Relaxed structures: Cmc21 K2Se3(010) on Fd-3m Si(100)

1 cell of K2Se3(010) on 4 of Si(100), with [100] along [011]; the film is strained by +1.4% and +0.7% in the plane and −0.5% along its normal. The learned potential PET-MAD placed the film on the substrate, for up to three pairs of terminations. DFT then relaxed up to 6 Å on each side of the interface, with the rest of the substrate held and the rest of the film rigid, and the same atoms of each slab alone.

The interface (8 H, 20 K, 30 Se and 68 Si atoms), relaxed in r2SCAN+rVV10:
126
Lattice="7.6806 0 0 0 7.6806 0 0 0 64" pbc="T T F"
H 1.923 1.66 7.295
H 5.763 1.66 7.295
H 1.923 5.5 7.295
H 5.763 5.5 7.295
H 1.915 3.691 8.445
H 5.755 3.691 8.445
H 1.915 7.531 8.445
H 5.755 7.531 8.445
Si 1.92 2.223 8.669
Si 5.76 2.223 8.669
Si 1.92 6.063 8.669
Si 5.76 6.063 8.669
Si 3.839 1.895 9.96
Si 7.679 1.895 9.96
Si 3.839 5.736 9.96
Si 7.679 5.736 9.96
Si 0 3.818 11.316
Si 3.841 3.818 11.316
Si 0 7.658 11.316
Si 3.841 7.658 11.316
Si 1.92 0.002 12.672
Si 5.76 0.002 12.672
Si 1.92 3.842 12.672
Si 5.76 3.842 12.672
Si 1.92 1.92 14.027
Si 5.76 1.92 14.027
Si 1.92 5.76 14.027
Si 5.76 5.76 14.027
Si 0 1.92 15.385
Si 3.84 1.92 15.385
Si 0 5.76 15.385
Si 3.84 5.76 15.385
Si 0 0 16.743
Si 3.84 0 16.743
Si 0 3.84 16.743
Si 3.84 3.84 16.743
Si 1.92 0 18.1
Si 5.76 0 18.1
Si 1.92 3.84 18.1
Si 5.76 3.84 18.1
Si 1.92 1.92 19.458
Si 5.76 1.92 19.458
Si 1.92 5.76 19.458
Si 5.76 5.76 19.458
Si 0 1.92 20.816
Si 3.84 1.92 20.816
Si 0 5.76 20.816
Si 3.84 5.76 20.816
Si 0 0 22.174
Si 3.84 0 22.174
Si 0 3.84 22.174
Si 3.84 3.84 22.174
Si 1.92 0 23.531
Si 5.76 0 23.531
Si 1.92 3.84 23.531
Si 5.76 3.84 23.531
Si 1.92 1.92 24.889
Si 5.76 1.92 24.889
Si 1.92 5.76 24.889
Si 5.76 5.76 24.889
Si 0 1.933 26.162
Si 0 5.74 26.231
Si 3.84 1.93 26.299
Si 3.839 5.747 26.326
Si 0 0.038 27.485
Si 7.676 3.788 27.559
Si 3.837 0.018 27.697
Si 3.837 3.815 27.755
Si 1.831 0.101 28.961
Si 5.845 0.099 28.954
Si 1.834 3.709 29.054
Si 5.838 3.713 29.056
Si 1.166 5.772 29.931
Si 6.508 5.775 29.935
Si 1.206 1.862 30.403
Si 6.458 1.858 30.399
Se -0.001 6.081 31.93
Se 5.611 1.665 32.448
Se 2.023 1.703 32.466
K 3.792 6.529 32.65
K 7.634 3.666 33.763
K 7.658 0.297 34.691
K 3.821 2.676 34.887
Se 1.973 5.458 35.566
Se 5.648 5.466 35.563
Se 3.809 6.904 36.031
Se 7.658 2.996 36.965
Se 1.855 1.589 37.408
Se 5.781 1.586 37.408
K 7.649 6.399 38.031
K 3.813 4.236 38.206
K 3.814 0.399 39.9
K 7.649 2.559 40.076
Se 1.856 5.426 40.693
Se 5.778 5.43 40.7
Se 7.655 6.815 41.231
Se 3.812 2.977 42.029
Se 1.941 1.586 42.561
Se 5.695 1.589 42.561
K 3.809 6.399 43.184
K 7.654 4.236 43.359
K 7.654 0.399 45.053
K 3.809 2.559 45.23
Se 5.696 5.426 45.847
Se 1.938 5.43 45.854
Se 3.815 6.815 46.385
Se 7.652 2.977 47.182
Se 1.855 1.589 47.715
Se 5.781 1.586 47.715
K 7.649 6.399 48.337
K 3.813 4.236 48.512
K 3.814 0.399 50.206
K 7.649 2.559 50.383
Se 1.856 5.426 51
Se 5.778 5.43 51.007
Se 7.655 6.815 51.538
Se 3.813 2.96 52.394
Se 1.929 1.581 52.943
Se 5.693 1.579 52.944
K 7.658 4.222 53.523
K 3.814 6.381 53.476
K 7.642 0.137 55.224
K 3.807 2.678 55.661
Se 5.755 5.313 56.039
Se 1.872 5.343 56.062
Se 3.827 6.512 56.714

The strained slab of Cmc21 K2Se3(010) alone (20 K and 30 Se atoms), relaxed in r2SCAN+rVV10:
50
Lattice="7.6806 0 0 0 7.6806 0 0 0 38.4" pbc="T T F"
Se 3.821 2.592 6.644
Se 1.873 1.48 7.429
Se 5.759 1.468 7.435
K 3.811 6.526 7.717
K 7.65 3.985 8.133
K 7.659 0.376 9.854
K 3.817 2.557 9.889
Se 1.943 5.398 10.481
Se 5.687 5.399 10.481
Se 3.815 6.795 10.995
Se 7.658 2.975 11.884
Se 1.856 1.577 12.401
Se 5.782 1.574 12.401
K 7.65 6.388 13.024
K 3.814 4.224 13.199
K 3.815 0.387 14.893
K 7.651 2.547 15.07
Se 1.857 5.414 15.687
Se 5.779 5.418 15.694
Se 7.656 6.803 16.225
Se 3.813 2.965 17.022
Se 1.942 1.574 17.555
Se 5.696 1.577 17.555
K 3.81 6.388 18.177
K 7.655 4.224 18.352
K 7.655 0.387 20.046
K 3.81 2.547 20.223
Se 1.939 5.418 20.847
Se 5.697 5.414 20.84
Se 3.816 6.803 21.378
Se 7.653 2.965 22.175
Se 1.856 1.577 22.708
Se 5.782 1.574 22.708
K 7.65 6.388 23.33
K 3.814 4.224 23.506
K 3.815 0.387 25.2
K 7.651 2.547 25.376
Se 1.857 5.414 25.993
Se 5.779 5.418 26
Se 7.656 6.803 26.531
Se 3.814 2.948 27.387
Se 1.93 1.569 27.936
Se 5.694 1.567 27.938
K 7.659 4.21 28.516
K 3.815 6.369 28.469
K 7.643 0.125 30.218
K 3.808 2.666 30.654
Se 5.756 5.301 31.033
Se 1.873 5.331 31.056
Se 3.828 6.5 31.708

The interface (8 H, 20 K, 30 Se and 68 Si atoms), relaxed in r2SCAN+rVV10:
126
Lattice="7.6806 0 0 0 7.6806 0 0 0 64" pbc="T T F"
H 1.923 1.66 7.77
H 5.763 1.66 7.77
H 1.923 5.5 7.77
H 5.763 5.5 7.77
H 1.915 3.691 8.92
H 5.755 3.691 8.92
H 1.915 7.531 8.92
H 5.755 7.531 8.92
Si 1.92 2.223 9.143
Si 5.76 2.223 9.143
Si 1.92 6.063 9.143
Si 5.76 6.063 9.143
Si 3.839 1.895 10.435
Si 7.679 1.895 10.435
Si 3.839 5.736 10.435
Si 7.679 5.736 10.435
Si 0 3.818 11.791
Si 3.841 3.818 11.791
Si 0 7.658 11.791
Si 3.841 7.658 11.791
Si 1.92 0.002 13.147
Si 5.76 0.002 13.147
Si 1.92 3.842 13.147
Si 5.76 3.842 13.147
Si 1.92 1.92 14.502
Si 5.76 1.92 14.502
Si 1.92 5.76 14.502
Si 5.76 5.76 14.502
Si 0 1.92 15.86
Si 3.84 1.92 15.86
Si 0 5.76 15.86
Si 3.84 5.76 15.86
Si 0 0 17.217
Si 3.84 0 17.217
Si 0 3.84 17.217
Si 3.84 3.84 17.217
Si 1.92 0 18.575
Si 5.76 0 18.575
Si 1.92 3.84 18.575
Si 5.76 3.84 18.575
Si 1.92 1.92 19.933
Si 5.76 1.92 19.933
Si 1.92 5.76 19.933
Si 5.76 5.76 19.933
Si 0 1.92 21.291
Si 3.84 1.92 21.291
Si 0 5.76 21.291
Si 3.84 5.76 21.291
Si 0 0 22.648
Si 3.84 0 22.648
Si 0 3.84 22.648
Si 3.84 3.84 22.648
Si 1.92 0 24.006
Si 5.76 0 24.006
Si 1.92 3.84 24.006
Si 5.76 3.84 24.006
Si 1.92 1.92 25.364
Si 5.76 1.92 25.364
Si 1.92 5.76 25.364
Si 5.76 5.76 25.364
Si 0 1.882 26.653
Si 3.84 1.887 26.748
Si 3.84 5.806 26.705
Si 0 5.77 26.804
Si 7.68 3.719 28.047
Si 3.839 3.878 27.999
Si 7.679 0.106 28.164
Si 3.839 7.651 28.181
Si 1.955 3.721 29.374
Si 5.723 3.721 29.374
Si 1.922 0.117 29.597
Si 5.756 0.117 29.597
Si 6.509 5.677 30.349
Si 1.17 5.676 30.35
Si 2.617 2.024 30.899
Si 5.06 2.024 30.899
Se 7.679 4.943 32.223
K 3.84 5.304 32.551
K 7.68 0.199 32.822
Se 2.02 2.488 33.009
Se 5.659 2.487 33.01
Se 3.841 0.222 34.427
Se 1.963 6.543 35.147
Se 5.719 6.544 35.149
K 3.842 3.633 35.613
K 0.003 1.489 35.91
K 0.002 5.403 37.513
K 3.838 7.564 37.69
Se 1.966 2.754 38.314
Se 5.725 2.75 38.307
Se 3.843 4.139 38.845
Se 0 0.301 39.642
Se 1.883 6.593 40.175
Se 5.809 6.591 40.175
K 7.678 3.724 40.797
K 3.842 1.561 40.972
K 3.842 5.403 42.666
K 7.678 7.564 42.843
Se 1.884 2.75 43.46
Se 5.806 2.754 43.467
Se 0.003 4.139 43.998
Se 3.84 0.301 44.795
Se 1.969 6.591 45.328
Se 5.723 6.593 45.328
K 3.837 3.724 45.95
K 0.001 1.561 46.126
K 0.002 5.403 47.82
K 3.838 7.564 47.996
Se 1.966 2.754 48.62
Se 5.725 2.75 48.613
Se 3.843 4.139 49.151
Se 0 0.301 49.948
Se 1.883 6.593 50.481
Se 5.809 6.591 50.481
K 7.678 3.724 51.104
K 3.842 1.561 51.279
K 3.836 5.435 52.939
K 0.002 7.508 53.114
Se 1.885 2.745 53.81
Se 5.79 2.749 53.819
Se 0 4.143 54.328
Se 3.842 0.262 55.157
Se 1.952 6.572 55.663
Se 5.726 6.562 55.664
K 7.677 1.395 56.233
K 3.834 3.938 56.185

The strained slab of Cmc21 K2Se3(010) alone (20 K and 30 Se atoms), relaxed in r2SCAN+rVV10:
50
Lattice="7.6806 0 0 0 7.6806 0 0 0 38.4" pbc="T T F"
K 0.002 0.064 7.426
K 3.843 5.238 7.381
Se 1.883 2.703 7.934
Se 5.805 2.705 7.933
Se 0.004 4.109 8.398
Se 3.844 0.314 9.305
Se 1.97 6.566 9.803
Se 5.717 6.566 9.803
K 3.846 3.649 10.468
K 0.005 1.595 10.625
K 0.005 5.387 12.318
K 3.841 7.548 12.495
Se 1.969 2.738 13.119
Se 5.728 2.734 13.112
Se 3.846 4.123 13.65
Se 0.003 0.285 14.447
Se 1.886 6.577 14.98
Se 5.812 6.575 14.98
K 0 3.708 15.602
K 3.845 1.544 15.777
K 3.846 5.387 17.471
K 0 7.548 17.648
Se 1.887 2.734 18.265
Se 5.809 2.738 18.272
Se 0.006 4.123 18.803
Se 3.843 0.285 19.6
Se 1.972 6.575 20.133
Se 5.726 6.577 20.133
K 3.841 3.708 20.755
K 0.005 1.544 20.931
K 0.005 5.387 22.625
K 3.841 7.548 22.801
Se 1.969 2.738 23.425
Se 5.728 2.734 23.418
Se 3.846 4.123 23.956
Se 0.003 0.285 24.753
Se 1.886 6.577 25.286
Se 5.812 6.575 25.286
K 0 3.708 25.909
K 3.845 1.544 26.084
K 3.84 5.419 27.744
K 0.005 7.492 27.919
Se 1.889 2.729 28.615
Se 5.793 2.733 28.624
Se 0.003 4.127 29.133
Se 3.845 0.246 29.962
Se 5.729 6.546 30.469
Se 1.955 6.555 30.468
K -0.001 1.379 31.038
K 3.837 3.922 30.99
